Relaxed point defects in SrB4S7 (Pmn21)

Each is one defect in a periodic cell, named by the atoms that it adds and removes. Nearby atoms may have rearranged, and its site needn't be the most stable one. Unless it was free, the lattice is the bulk crystal's, which may come from another functional.

S in place of one Sr atom (B32S57Sr7, charge +1, atomic moments summing to 0.7 μB), loosely relaxed in r2SCAN:
96
Lattice="0 -11.0224 0 0 -5.5112 10.643 -13.2273 0 0" pbc="T T T"
S -4.843 -1.815 0.023
S -6.61 -10.006 0.121
S -6.587 -4.429 0.15
S -9.806 -10.154 0.208
S -3.422 -10.057 0.243
S -11.564 -7.149 0.187
S -1.687 -7.139 0.232
S -9.765 -4.663 0.233
S -3.433 -4.617 0.235
S -11.464 -1.75 0.22
S -1.557 -1.416 0.268
S -13.179 -10.546 1.157
B -11.661 -7.327 2.065
B -1.655 -7.286 2.121
B -11.441 -1.907 2.094
B -1.704 -1.777 2.135
B -9.941 -10.125 2.171
B -3.336 -10.025 2.23
B -9.959 -4.592 2.226
B -3.288 -4.492 2.235
Sr -6.629 -12.098 2.605
S -11.618 -9.25 2.612
Sr -6.598 -6.554 2.618
S -1.633 -3.599 2.611
S -13.177 -11.937 2.689
S -11.594 -3.694 2.65
S -1.806 -9.076 2.832
S -0.016 -6.537 2.766
S -9.997 -11.94 2.87
S -3.188 -11.856 2.899
S -8.341 -9.428 2.877
S -4.998 -9.439 2.902
S -10.104 -6.443 2.878
S -3.16 -6.322 2.899
S -8.307 -3.98 2.891
S -4.944 -3.892 2.898
B -8.266 -9.214 4.795
B -5.007 -9.196 4.811
B -8.26 -3.726 4.796
B -4.986 -3.684 4.808
B -9.876 -12.015 4.899
B -3.358 -11.973 4.918
B -9.908 -6.5 4.899
B -3.34 -6.447 4.917
S -8.262 -12.904 5.296
S -4.975 -12.863 5.307
S -8.28 -7.376 5.286
S -4.963 -7.35 5.297
S -6.634 -10.01 5.428
S -6.614 -4.502 5.424
S -11.554 -12.609 5.519
S -1.685 -12.58 5.533
S -9.784 -10.17 5.544
Sr -0.01 -9.96 5.531
S -9.791 -4.657 5.546
Sr -13.214 -4.487 5.457
S -3.478 -10.138 5.573
S -11.573 -7.114 5.558
S -1.672 -7.065 5.573
S -3.449 -4.613 5.56
B -11.602 -12.854 7.448
B -1.63 -12.828 7.457
B -11.605 -7.323 7.472
B -1.616 -7.289 7.484
B -9.94 -10.067 7.57
B -3.296 -10.029 7.583
B -9.97 -4.523 7.564
B -3.259 -4.48 7.573
Sr -6.59 -6.549 7.949
S -11.58 -14.671 7.985
S -1.647 -14.641 7.993
Sr -6.612 -12.098 7.954
S -13.225 -11.993 8.042
S -11.552 -9.164 7.991
S -1.682 -9.126 8.014
S -13.217 -6.516 8.129
S -8.283 -14.971 8.214
S -4.945 -14.931 8.225
S -10.067 -11.904 8.201
S -3.162 -11.869 8.222
S -8.268 -9.467 8.213
S -4.96 -9.418 8.227
S -10.064 -6.378 8.201
S -3.145 -6.325 8.23
B -8.243 -14.732 10.122
B -4.991 -14.69 10.133
B -8.23 -9.205 10.117
B -4.951 -9.171 10.125
B -9.897 -12.012 10.222
B -3.329 -11.979 10.242
B -9.88 -6.47 10.184
B -3.268 -6.354 10.21
S -8.268 -12.886 10.621
S -4.972 -12.843 10.626
Sr -13.209 -10.094 10.583
S -8.243 -7.355 10.59

S in place of one Sr atom (B32S57Sr7, charge -1, atomic moments summing to 0.7 μB), loosely relaxed in r2SCAN:
96
Lattice="0 -11.0224 0 0 -5.5112 10.643 -13.2273 0 0" pbc="T T T"
S -8.366 -1.827 0.018
S -12.723 -10.722 0.139
S -6.605 -10.011 0.122
S -3.41 -10.128 0.246
S -11.535 -7.123 0.227
S -1.704 -7.147 0.226
S -9.776 -4.629 0.234
S -3.472 -4.644 0.248
S -6.628 -4.431 0.155
S -9.766 -10.077 0.252
S -1.685 -1.661 0.266
S -11.664 -1.375 0.294
B -1.631 -7.36 2.129
B -11.601 -7.332 2.129
B -9.935 -4.524 2.232
B -1.639 -1.833 2.174
B -9.954 -10.015 2.278
B -3.254 -10.043 2.256
B -3.294 -4.558 2.25
B -11.643 -1.779 2.25
Sr -6.59 -12.085 2.619
Sr -6.614 -6.583 2.627
S -11.578 -3.644 2.59
S -1.662 -9.167 2.699
S -11.528 -9.127 2.745
S -0.007 -6.51 2.742
S -1.677 -3.681 2.673
S -0.032 -12.129 2.936
S -10.078 -11.872 2.923
S -3.166 -11.892 2.908
S -8.257 -9.465 2.912
S -4.95 -9.461 2.901
S -10.069 -6.359 2.885
S -3.171 -6.395 2.89
S -8.275 -3.916 2.898
S -4.959 -3.941 2.905
B -8.235 -9.203 4.816
B -4.991 -9.214 4.805
B -8.247 -3.691 4.806
B -4.987 -3.704 4.811
B -9.887 -11.968 4.921
B -3.339 -11.992 4.91
B -9.89 -6.46 4.889
B -3.346 -6.474 4.887
S -8.262 -12.867 5.304
S -4.967 -12.881 5.304
Sr -0.025 -9.957 5.303
S -8.265 -7.352 5.293
S -4.964 -7.369 5.299
S -6.62 -4.491 5.449
Sr -0.018 -4.445 5.363
S -6.614 -9.999 5.465
S -1.685 -7.086 5.542
S -9.779 -4.622 5.546
S -11.547 -12.566 5.573
S -1.688 -12.602 5.584
S -3.468 -10.157 5.568
S -9.762 -10.134 5.578
S -11.553 -7.065 5.551
S -3.459 -4.643 5.561
B -11.62 -7.315 7.45
B -1.636 -7.34 7.438
B -1.642 -12.851 7.49
B -11.591 -12.818 7.472
B -3.298 -10.066 7.576
B -9.94 -10.034 7.582
B -9.969 -4.48 7.566
B -3.251 -4.52 7.581
S -1.641 -14.677 8
S -11.573 -14.638 7.972
Sr -6.613 -12.101 7.956
S -1.678 -9.177 7.96
S -11.557 -9.144 7.99
Sr -6.607 -6.541 7.962
S -0.008 -12.003 8.078
S -0.022 -6.551 8.052
S -4.935 -14.957 8.232
S -8.275 -14.944 8.222
S -10.058 -11.871 8.233
S -3.179 -11.898 8.238
S -8.27 -9.422 8.232
S -4.963 -9.449 8.233
S -3.146 -6.37 8.226
S -10.094 -6.33 8.22
B -8.221 -14.702 10.133
B -4.964 -14.732 10.144
B -8.262 -9.186 10.13
B -4.988 -9.19 10.135
B -9.893 -11.985 10.238
B -3.345 -11.997 10.25
B -9.92 -6.359 10.197
B -3.297 -6.448 10.234
S -8.242 -12.85 10.624
S -4.982 -12.877 10.625
Sr -0.09 -10.121 10.64
S -4.944 -7.343 10.617

S in place of one Sr atom (B32S57Sr7, charge -3, atomic moments summing to 0.7 μB), loosely relaxed in r2SCAN:
96
Lattice="0 -11.0224 0 0 -5.5112 10.643 -13.2273 0 0" pbc="T T T"
S -8.212 -7.376 0.021
S -5.016 -7.372 0.02
S -11.468 -7.137 0.05
S -1.766 -7.129 0.036
S -6.613 -10.039 0.136
Sr -13.224 -4.597 0.058
S -6.614 -4.464 0.139
S -9.795 -10.147 0.286
S -3.432 -10.146 0.281
S -9.735 -4.636 0.28
S -3.495 -4.63 0.279
S -11.56 -1.631 0.255
S -1.666 -1.628 0.253
S -0.001 -9.326 0.715
B -12.052 -8.08 1.602
B -1.177 -8.067 1.579
B -11.607 -1.84 2.155
B -1.619 -1.842 2.153
B -9.849 -10.138 2.277
B -3.378 -10.138 2.269
B -9.863 -4.522 2.327
B -3.366 -4.522 2.325
S -0.004 -6.894 2.515
Sr -6.611 -12.119 2.587
S -11.55 -3.696 2.673
S -1.677 -3.699 2.67
S 0 -12.059 2.824
Sr -6.615 -6.454 2.76
S -10.021 -11.971 2.912
S -3.204 -11.969 2.909
S -8.165 -9.546 2.922
S -5.057 -9.538 2.92
S -11.243 -9.103 2.928
S -1.972 -9.108 2.905
S -9.881 -6.3 2.942
S -3.35 -6.302 2.94
S -8.23 -3.758 2.924
S -4.996 -3.754 2.923
B -8.208 -9.223 4.818
B -5.016 -9.22 4.817
B -8.212 -3.652 4.837
B -5.011 -3.649 4.836
B -9.861 -11.991 4.907
B -3.363 -11.987 4.905
B -9.824 -6.407 4.855
B -3.401 -6.405 4.854
Sr -13.223 -9.943 5.247
S -8.239 -12.846 5.373
S -4.985 -12.843 5.371
S -8.255 -7.385 5.352
S -4.968 -7.383 5.352
Sr -13.226 -4.443 5.376
S -6.611 -9.984 5.54
S -11.531 -7.007 5.528
S -1.696 -7.01 5.526
S -6.61 -4.486 5.475
S -11.529 -12.578 5.559
S -1.696 -12.576 5.559
S -9.748 -10.146 5.555
S -3.476 -10.143 5.551
S -9.73 -4.604 5.575
S -3.494 -4.602 5.574
B -11.616 -7.278 7.424
B -1.613 -7.28 7.422
B -11.578 -12.818 7.465
B -1.652 -12.818 7.465
B -9.936 -10.03 7.56
B -3.293 -10.028 7.557
B -9.955 -4.495 7.58
B -3.273 -4.495 7.579
S -11.56 -9.134 7.937
S -1.67 -9.135 7.935
S -11.574 -14.649 7.966
S -1.655 -14.648 7.966
Sr -6.614 -12.075 8.017
S -0.001 -11.965 8.018
Sr -6.615 -6.567 7.958
S -0.002 -6.502 8.089
S -10.033 -11.85 8.217
S -3.199 -11.847 8.212
S -8.269 -9.431 8.237
S -4.96 -9.426 8.236
S -10.091 -6.344 8.23
S -3.137 -6.344 8.227
S -8.281 -14.946 8.265
S -4.947 -14.943 8.264
B -8.25 -9.19 10.143
B -4.98 -9.186 10.143
B -8.246 -14.736 10.178
B -4.982 -14.733 10.177
B -9.94 -6.471 10.247
B -3.285 -6.469 10.243
B -9.804 -11.984 10.255
B -3.427 -11.973 10.252
S -8.273 -7.341 10.6
S -4.953 -7.337 10.597

S in place of one B atom (B31S57Sr8, charge +3), loosely relaxed in r2SCAN:
96
Lattice="0 -11.0224 0 0 -5.5112 10.643 -13.2273 0 0" pbc="T T T"
S -8.323 -7.363 0.061
S -11.661 -7.122 0.083
S -6.638 -4.511 0.141
S -8.297 -1.889 0.054
S -3.454 -10.173 0.244
S -6.606 -9.978 0.183
S -1.677 -7.098 0.23
S -9.834 -4.606 0.176
S -3.467 -4.637 0.246
S -11.593 -1.574 0.249
S -9.766 -10.171 0.258
S -1.685 -1.61 0.253
B -1.738 -7.396 2.094
B -10.031 -4.438 2.101
B -11.644 -1.833 2.143
B -9.924 -10.142 2.221
B -3.284 -10.093 2.243
S -11.605 -7.411 2.165
B -3.299 -4.545 2.244
B -1.645 -1.838 2.158
S -11.73 -9.464 2.53
Sr -6.477 -11.957 2.641
S -1.668 -9.2 2.639
Sr -6.366 -6.71 2.56
S -11.615 -3.694 2.645
S -1.669 -3.685 2.664
S -0.017 -12.089 2.839
S -0.103 -6.581 2.819
S -10.086 -11.949 2.917
S -3.172 -11.919 2.922
S -4.916 -9.422 2.914
S -8.38 -9.35 2.916
S -3.17 -6.388 2.913
S -4.962 -3.938 2.915
S -9.399 -5.979 3.035
S -8.357 -4.142 3.009
B -8.256 -9.21 4.837
B -4.977 -9.209 4.828
B -4.969 -3.696 4.82
B -9.899 -11.991 4.919
B -3.337 -11.993 4.935
B -3.332 -6.488 4.93
B -8.21 -3.658 5.001
B -9.725 -6.369 5.076
S -8.215 -12.834 5.232
S -4.953 -12.887 5.33
S -4.945 -7.373 5.336
S -6.618 -10.038 5.41
Sr -0.078 -10.011 5.413
S -8.179 -7.375 5.386
Sr -0.031 -4.396 5.45
S -11.445 -7.019 5.482
S -6.607 -4.517 5.455
S -11.546 -12.625 5.583
S -1.667 -12.605 5.589
S -3.454 -10.155 5.579
S -9.789 -10.149 5.563
S -1.652 -7.088 5.55
S -3.447 -4.646 5.572
S -9.741 -4.565 5.701
B -11.563 -7.298 7.428
B -11.589 -12.835 7.487
B -1.645 -12.824 7.49
B -1.623 -7.315 7.453
B -9.943 -10.039 7.566
B -3.301 -10.046 7.581
B -3.296 -4.551 7.579
B -9.927 -4.512 7.676
S -11.569 -9.135 7.92
S -11.563 -14.661 8.039
S -1.684 -14.663 7.989
Sr -6.583 -12.074 7.976
S -1.672 -9.152 7.962
Sr -6.587 -6.587 8.018
S -13.202 -6.504 8.04
S -13.217 -12.022 8.117
S -4.964 -14.979 8.228
S -10.062 -11.888 8.228
S -3.168 -11.881 8.233
S -8.273 -9.438 8.211
S -4.967 -9.443 8.23
S -3.151 -6.388 8.225
S -8.259 -14.927 8.287
S -10.042 -6.378 8.25
B -4.981 -14.735 10.129
B -8.244 -9.213 10.114
B -5.008 -9.216 10.138
B -8.231 -14.718 10.178
B -9.895 -11.977 10.218
B -3.342 -11.976 10.217
B -3.348 -6.497 10.229
B -9.906 -6.501 10.252
Sr -0.147 -15.577 10.491
Sr -0.11 -9.821 10.505
S -4.949 -12.888 10.608
S -4.971 -7.374 10.637

S in place of one B atom (B31S57Sr8, charge +1), loosely relaxed in r2SCAN:
96
Lattice="0 -11.0224 0 0 -5.5112 10.643 -13.2273 0 0" pbc="T T T"
S -8.291 -7.384 0.058
S -11.636 -7.107 0.124
S -6.615 -4.513 0.134
S -3.462 -10.182 0.241
S -6.61 -10.018 0.153
S -1.724 -7.133 0.222
S -3.459 -4.65 0.228
S -9.771 -10.179 0.256
S -9.75 -4.63 0.294
S -11.571 -1.602 0.264
S -1.685 -1.608 0.252
B -1.826 -7.414 2.091
B -9.948 -10.128 2.244
B -3.314 -10.11 2.244
S -11.76 -7.373 2.212
B -3.303 -4.559 2.232
B -11.603 -1.911 2.17
B -1.643 -1.866 2.157
B -9.765 -4.472 2.33
S -11.742 -9.482 2.548
S -1.7 -9.219 2.632
S -1.657 -3.717 2.64
Sr -6.606 -11.987 2.671
Sr -6.522 -6.487 2.716
S -11.516 -3.766 2.668
S -0.006 -12.16 2.842
S -0.27 -6.559 2.8
S -10.094 -11.933 2.943
S -3.179 -11.938 2.913
S -8.369 -9.391 2.933
S -4.941 -9.424 2.906
S -3.263 -6.404 2.894
S -4.928 -3.882 2.892
S -8.256 -3.514 2.929
S -9.398 -6.198 3.038
B -4.983 -9.218 4.82
B -4.973 -3.701 4.81
B -8.184 -3.601 4.848
B -3.344 -12.003 4.922
B -8.242 -9.211 4.86
B -3.343 -6.493 4.918
B -9.692 -6.39 4.918
B -9.878 -11.981 4.967
S -4.956 -12.892 5.333
S -8.256 -12.816 5.436
S -6.605 -10.056 5.418
Sr -0.042 -9.996 5.395
S -4.943 -7.385 5.351
S -6.6 -4.511 5.422
Sr -13.17 -4.409 5.383
S -8.183 -7.419 5.461
S -1.66 -7.093 5.542
S -11.448 -7.031 5.458
S -11.557 -12.589 5.601
S -1.671 -12.606 5.58
S -3.448 -10.16 5.563
S -9.796 -10.141 5.579
S -9.696 -4.584 5.605
S -3.439 -4.648 5.552
B -11.566 -7.29 7.38
B -1.628 -7.32 7.446
B -11.604 -12.824 7.498
B -1.648 -12.83 7.481
B -3.299 -10.052 7.565
B -9.951 -10.037 7.579
B -3.295 -4.554 7.564
B -9.903 -4.512 7.586
S -11.571 -9.123 7.934
S -11.545 -14.663 7.992
S -1.675 -14.675 7.962
Sr -6.61 -12.064 8.012
S -1.666 -9.161 7.959
Sr -6.612 -6.566 7.995
S -13.209 -6.512 8.032
S -0.014 -12.024 8.131
S -4.956 -14.967 8.223
S -3.18 -11.889 8.216
S -8.278 -9.465 8.228
S -4.959 -9.442 8.219
S -10.057 -6.367 8.213
S -3.155 -6.388 8.215
S -8.257 -14.934 8.266
S -10.088 -11.87 8.269
B -4.991 -14.739 10.132
B -8.239 -9.23 10.126
B -4.997 -9.222 10.13
B -8.236 -14.731 10.166
B -3.369 -11.994 10.203
B -9.902 -6.506 10.227
B -3.35 -6.502 10.222
B -9.864 -11.968 10.28
Sr -0.09 -15.578 10.49
Sr -0.035 -9.848 10.54
S -4.974 -12.895 10.627
S -8.277 -7.38 10.624
S -4.967 -7.38 10.629

S in place of one B atom (B31S57Sr8, charge +2, atomic moments summing to 0.7 μB), loosely relaxed in r2SCAN:
96
Lattice="0 -11.0224 0 0 -5.5112 10.643 -13.2273 0 0" pbc="T T T"
S -8.281 -1.879 0.004
S -8.309 -7.385 0.064
S -11.651 -7.114 0.081
S -6.626 -4.523 0.139
S -3.46 -10.178 0.241
S -6.611 -10.008 0.163
S -1.701 -7.122 0.227
S -3.459 -4.649 0.238
S -9.769 -10.182 0.251
S -9.78 -4.63 0.269
S -11.573 -1.596 0.264
S -1.683 -1.607 0.253
S -11.714 -7.42 2.148
B -1.774 -7.412 2.094
B -9.942 -10.144 2.228
B -3.303 -10.103 2.241
B -3.288 -4.552 2.238
B -11.612 -1.882 2.166
B -1.636 -1.85 2.158
B -9.868 -4.455 2.284
S -11.748 -9.488 2.536
S -1.685 -9.216 2.636
Sr -6.551 -11.99 2.664
Sr -6.447 -6.582 2.655
S -11.566 -3.737 2.672
S -1.648 -3.701 2.65
S -0.002 -12.123 2.845
S -0.181 -6.576 2.816
S -10.077 -11.946 2.937
S -3.171 -11.929 2.916
S -8.388 -9.366 2.927
S -4.935 -9.429 2.907
S -3.203 -6.394 2.904
S -4.931 -3.91 2.899
S -8.277 -3.67 2.94
S -9.433 -6.149 3.051
B -4.984 -9.212 4.82
B -4.969 -3.698 4.811
B -3.344 -12.001 4.926
B -8.247 -9.208 4.854
B -3.337 -6.49 4.925
B -8.209 -3.616 4.88
B -9.883 -11.981 4.956
B -9.722 -6.382 4.962
S -4.959 -12.889 5.334
S -4.945 -7.377 5.341
S -8.242 -12.815 5.381
S -6.612 -10.048 5.415
Sr -0.068 -9.996 5.406
S -8.187 -7.397 5.431
S -6.608 -4.505 5.418
Sr -13.206 -4.4 5.413
S -11.456 -7.03 5.471
S -11.554 -12.593 5.597
S -1.673 -12.604 5.585
S -3.456 -10.159 5.568
S -9.796 -10.137 5.572
S -1.657 -7.089 5.551
S -9.724 -4.572 5.627
S -3.443 -4.647 5.563
B -11.564 -7.29 7.398
B -11.595 -12.825 7.493
B -1.65 -12.827 7.485
B -1.627 -7.317 7.454
B -3.304 -10.05 7.571
B -9.946 -10.032 7.574
B -3.297 -4.552 7.571
B -9.911 -4.508 7.61
S -11.568 -9.125 7.93
S -11.552 -14.661 8.006
S -1.679 -14.67 7.972
Sr -6.597 -12.072 7.998
S -1.673 -9.158 7.962
Sr -6.594 -6.566 8.008
S -13.207 -6.508 8.04
S -0.004 -12.026 8.126
S -4.959 -14.966 8.225
S -10.072 -11.871 8.247
S -3.18 -11.887 8.224
S -8.274 -9.454 8.226
S -4.963 -9.442 8.228
S -10.052 -6.366 8.223
S -3.156 -6.387 8.222
S -8.256 -14.931 8.266
B -4.99 -14.737 10.132
B -8.243 -9.229 10.127
B -5 -9.223 10.139
B -8.235 -14.732 10.165
B -9.873 -11.974 10.248
B -3.356 -11.99 10.212
B -9.901 -6.509 10.23
B -3.35 -6.501 10.229
Sr -0.121 -15.586 10.483
Sr -0.064 -9.833 10.527
S -4.964 -12.893 10.628
S -4.967 -7.382 10.637

Sr in place of one S atom (B32S55Sr9, charge +2, atomic moments summing to 1 μB), loosely relaxed in r2SCAN:
96
Lattice="0 -11.0224 0 0 -5.5112 10.643 -13.2273 0 0" pbc="T T T"
Sr -13.225 -9.964 0.047
S -6.613 -4.507 0.111
S -6.613 -9.985 0.165
S -9.767 -4.614 0.227
S -3.46 -4.612 0.227
S -9.768 -10.192 0.26
S -3.46 -10.19 0.26
S -11.54 -7.033 0.348
S -1.685 -7.031 0.348
S -11.559 -1.599 0.256
S -1.668 -1.597 0.257
B -11.052 -7.532 2.042
B -2.176 -7.531 2.041
B -9.884 -4.555 2.22
B -3.344 -4.554 2.22
B -11.616 -1.874 2.16
B -1.612 -1.875 2.161
B -9.899 -10.181 2.265
B -3.33 -10.179 2.265
Sr -6.616 -12.105 2.638
S -11.491 -9.197 2.646
S -1.738 -9.196 2.646
Sr -6.616 -6.556 2.654
S -11.569 -3.763 2.653
S -1.659 -3.763 2.652
S 0 -12.1 2.818
S -10.056 -12.005 2.927
S -3.171 -12.004 2.926
S -8.267 -9.506 2.912
S -4.961 -9.502 2.913
S -9.842 -6.399 2.898
S -3.385 -6.397 2.898
S -8.265 -3.879 2.896
S -4.963 -3.878 2.896
Sr -13.226 -6.237 3.003
B -8.23 -9.257 4.817
B -4.997 -9.255 4.817
B -8.228 -3.7 4.819
B -4.999 -3.698 4.819
B -9.871 -12.033 4.935
B -3.354 -12.032 4.934
B -9.825 -6.474 4.911
B -3.399 -6.472 4.911
Sr -13.224 -10.051 5.329
S -8.253 -12.896 5.353
S -4.972 -12.894 5.352
S -8.265 -7.419 5.364
S -4.96 -7.417 5.362
S -6.613 -4.531 5.431
S -9.77 -10.18 5.549
S -3.457 -10.179 5.548
S -6.613 -10.049 5.473
S -11.565 -7.021 5.464
S -1.66 -7.02 5.465
S -11.553 -12.605 5.621
S -1.672 -12.604 5.622
S -9.758 -4.638 5.567
S -3.469 -4.637 5.567
Sr 0 -4.184 5.79
B -11.615 -7.273 7.399
B -1.612 -7.273 7.4
B -11.577 -12.801 7.531
B -1.65 -12.801 7.532
B -9.923 -10.034 7.538
B -3.306 -10.034 7.538
B -9.911 -4.538 7.589
B -3.319 -4.538 7.589
S -11.565 -9.122 7.864
S -1.664 -9.123 7.863
Sr -6.615 -12.08 8.002
Sr -6.616 -6.585 7.96
S -11.494 -14.63 8.097
S -1.735 -14.63 8.098
S 0 -6.478 8.056
S -8.249 -14.978 8.238
S -4.98 -14.977 8.238
S 0 -12.038 8.19
S -10.06 -11.847 8.237
S -3.167 -11.846 8.236
S -8.271 -9.434 8.211
S -4.957 -9.432 8.212
S -10.074 -6.381 8.199
S -3.153 -6.38 8.199
B -8.241 -14.732 10.142
B -4.987 -14.731 10.142
B -8.229 -9.207 10.117
B -4.999 -9.205 10.118
B -9.886 -11.947 10.211
B -3.34 -11.944 10.211
B -9.884 -6.503 10.224
B -3.342 -6.5 10.225
Sr 0 -9.723 10.332
S -8.292 -12.88 10.637
S -4.933 -12.877 10.634
S -8.259 -7.367 10.612
S -4.966 -7.365 10.611

Sr in place of one S atom (B32S55Sr9, charge +4), relaxed in r2SCAN:
96
Lattice="0 -11.0224 0 0 -5.5112 10.643 -13.2273 0 0" pbc="T T T"
S -8.27 -7.352 0.003
S -4.955 -7.351 0.005
S -6.613 -4.504 0.123
S -6.613 -9.972 0.182
S -9.782 -4.597 0.222
S -3.444 -4.597 0.222
S -9.762 -10.195 0.268
S -3.464 -10.194 0.268
S -11.464 -7.192 0.323
S -1.758 -7.188 0.323
S -11.559 -1.598 0.265
S -1.668 -1.596 0.265
B -10.915 -7.612 1.978
B -2.31 -7.609 1.977
B -9.866 -10.195 2.247
B -3.361 -10.195 2.247
B -9.889 -4.521 2.195
B -3.336 -4.521 2.195
B -11.629 -1.846 2.166
B -1.599 -1.845 2.165
Sr -6.613 -12.12 2.642
Sr -6.611 -6.56 2.645
S -11.526 -9.174 2.661
S -1.702 -9.171 2.661
S -11.572 -3.744 2.65
S -1.654 -3.742 2.651
S 0 -12.068 2.835
S -10.075 -11.985 2.943
S -3.152 -11.984 2.944
S -8.274 -9.487 2.915
S -4.953 -9.487 2.915
S -10.021 -6.363 2.938
S -3.205 -6.361 2.938
S -8.268 -3.918 2.901
S -4.958 -3.918 2.901
Sr 0.001 -6.274 3.054
B -8.235 -9.264 4.828
B -4.991 -9.264 4.828
B -8.231 -3.706 4.828
B -4.996 -3.706 4.828
B -9.879 -12.024 4.961
B -3.348 -12.023 4.962
B -9.826 -6.495 4.989
B -3.401 -6.494 4.99
S -8.261 -12.899 5.341
S -4.966 -12.899 5.343
S -8.251 -7.414 5.343
S -4.975 -7.414 5.344
S -6.613 -4.534 5.434
S -6.613 -10.054 5.464
Sr 0 -10.071 5.462
S -11.568 -7.033 5.515
S -1.659 -7.032 5.515
S -11.561 -12.606 5.645
S -1.666 -12.603 5.645
S -9.773 -10.174 5.569
S -3.454 -10.174 5.569
S -9.76 -4.644 5.585
S -3.467 -4.644 5.585
Sr -0.003 -4.163 5.834
B -11.615 -7.286 7.448
B -1.612 -7.285 7.447
B -11.572 -12.805 7.556
B -1.654 -12.803 7.556
B -9.913 -10.029 7.561
B -3.313 -10.028 7.561
B -9.909 -4.543 7.613
B -3.316 -4.542 7.613
S -11.556 -9.13 7.905
S -1.67 -9.129 7.904
Sr -6.611 -12.084 7.971
Sr -6.612 -6.585 7.978
S -11.489 -14.633 8.118
S -1.738 -14.631 8.119
S 0 -6.489 8.095
S 0.001 -12.041 8.233
S -10.045 -11.853 8.247
S -3.18 -11.851 8.248
S -8.261 -9.424 8.212
S -4.965 -9.424 8.212
S -10.069 -6.387 8.22
S -3.157 -6.386 8.221
S -8.248 -14.972 8.251
S -4.979 -14.973 8.251
B -8.219 -9.196 10.116
B -5.007 -9.196 10.115
B -8.232 -14.722 10.151
B -4.994 -14.721 10.151
B -9.846 -11.918 10.207
B -3.379 -11.917 10.208
B -9.879 -6.509 10.237
B -3.349 -6.508 10.237
Sr -0.002 -9.608 10.308
Sr -0.001 -15.567 10.615
S -8.258 -7.366 10.631
S -4.969 -7.366 10.632

Sr in place of one S atom (B32S55Sr9, charge -2), relaxed in r2SCAN:
96
Lattice="0 -11.0224 0 0 -5.5112 10.643 -13.2273 0 0" pbc="T T T"
Sr -0.012 -9.841 0.07
S -11.565 -7.211 0.076
Sr -13.081 -4.551 0.102
S -6.622 -4.456 0.125
S -6.572 -10 0.179
S -1.687 -7.091 0.247
S -9.768 -4.561 0.245
S -3.461 -4.618 0.25
S -9.739 -10.129 0.277
S -3.437 -10.139 0.261
S -1.675 -1.576 0.26
S -11.589 -1.495 0.271
B -12.175 -7.716 1.711
B -9.968 -4.275 2.023
B -1.684 -7.295 2.16
B -1.651 -1.802 2.165
B -11.666 -1.736 2.174
B -9.937 -10.107 2.264
B -3.289 -10.048 2.282
B -3.278 -4.513 2.263
Sr -9.766 -6.924 2.549
Sr -6.64 -12.196 2.626
S -11.591 -9.265 2.632
S -11.546 -3.583 2.598
S -1.707 -9.133 2.699
S -0.007 -6.582 2.709
Sr -6.266 -6.532 2.719
S -1.653 -3.652 2.659
S -0.071 -11.973 2.805
S -10.081 -11.915 2.915
S -3.197 -11.896 2.917
S -8.227 -9.513 2.919
S -4.968 -9.458 2.924
S -3.209 -6.348 2.928
S -8.314 -4.169 2.936
S -4.932 -3.859 2.914
B -8.204 -9.236 4.84
B -4.972 -9.235 4.833
B -8.299 -3.795 4.797
B -4.996 -3.701 4.837
B -9.889 -12.009 4.914
B -3.337 -11.996 4.923
B -3.316 -6.465 4.937
B -9.879 -6.484 5.13
Sr -12.954 -4.557 5.193
S -8.282 -12.944 5.271
S -4.963 -12.885 5.341
Sr -13.192 -9.95 5.333
S -8.194 -7.396 5.284
S -4.918 -7.394 5.369
S -6.616 -4.53 5.447
S -6.585 -10.067 5.453
S -11.556 -12.61 5.568
S -1.674 -12.612 5.554
S -9.762 -10.169 5.57
S -3.438 -10.162 5.573
S -1.634 -7.044 5.575
S -3.458 -4.631 5.578
S -11.486 -7.186 5.665
S -9.78 -4.73 5.663
B -11.596 -12.84 7.48
B -1.626 -12.838 7.456
B -1.613 -7.303 7.487
B -9.935 -10.065 7.588
B -3.271 -10.051 7.581
B -11.628 -7.349 7.553
B -9.927 -4.494 7.62
B -3.269 -4.534 7.585
Sr -6.635 -12.088 7.948
Sr -6.678 -6.579 7.944
S -11.583 -14.673 7.981
S -1.645 -14.676 7.963
S -1.657 -9.153 7.982
S -0.008 -12.004 8.059
S -11.548 -9.195 8.057
S -4.946 -14.963 8.242
S -10.026 -11.902 8.228
S -3.154 -11.888 8.23
S -4.947 -9.458 8.227
S -8.258 -9.433 8.189
S -0.014 -6.53 8.17
S -3.157 -6.373 8.236
S -8.261 -14.928 8.293
S -10.076 -6.363 8.28
B -4.968 -14.716 10.149
B -8.264 -9.176 10.085
B -4.993 -9.197 10.131
B -8.186 -14.714 10.188
B -3.327 -11.967 10.236
B -9.822 -11.94 10.206
B -3.326 -6.466 10.242
B -9.909 -6.448 10.25
S -4.952 -12.862 10.617
S -8.193 -12.838 10.636
S -8.275 -7.345 10.626
S -4.966 -7.347 10.61
